Relaxed surfaces of Y2NICl2 (C2/m)

Miller indices refer to the conventional cell with roughly a = 19.2 Å, b = 3.9 Å, c = 13.4 Å, beta = 129.1°. A slab's termination, or an adsorbate's site, needn't be the most stable one. Unless it was free, the lattice is the bulk crystal's, which may come from another functional.

A (001) slab (4 Cl, 2 I, 2 N and 4 Y atoms), relaxed in r2SCAN+rVV10:
12
Lattice="3.854 0 0 -1.927 9.543 0 0 0 21.4846" pbc="T T F"
I 1.927 1.918 7.632
Cl 0 7.831 8.124
Y 1.927 9.52 9.077
Cl 1.927 5.122 9.381
N 0 1.487 10.696
Y 0 6.795 10.704
Y 1.927 2.748 10.78
N 1.927 8.056 10.789
Cl 0 4.421 12.104
Y 0 0.023 12.407
Cl 1.927 1.712 13.36
I 0 7.625 13.852

A (001) slab with H added as an adsorbate (8 Cl, 1 H, 4 I, 4 N and 8 Y atoms), relaxed in r2SCAN+rVV10 with the first 16 atoms held:
25
Lattice="7.7079 0 0 -1.927 9.543 0 0 0 21.4846" pbc="T T F"
I 1.927 1.918 6.382
I 5.781 1.918 6.382
Cl 0 7.831 6.874
Cl 3.854 7.831 6.874
Y 1.927 9.52 7.827
Y 5.781 9.52 7.827
Cl 1.927 5.122 8.131
Cl 5.781 5.122 8.131
N 0 1.487 9.446
N 3.854 1.487 9.446
Y 1.927 2.748 9.53
Y 5.781 2.748 9.53
Y 0 6.795 9.454
Y 3.854 6.795 9.454
N 1.927 8.056 9.539
N 5.781 8.056 9.539
H 1.926 7.638 10.492
Cl 0.006 4.455 10.847
Cl 3.848 4.45 10.85
Y 0.001 0.045 11.114
Y 3.855 0.255 11.218
Cl 1.909 1.844 12.168
Cl 5.801 1.845 12.168
I 0.039 7.661 12.576
I 3.82 7.657 12.571
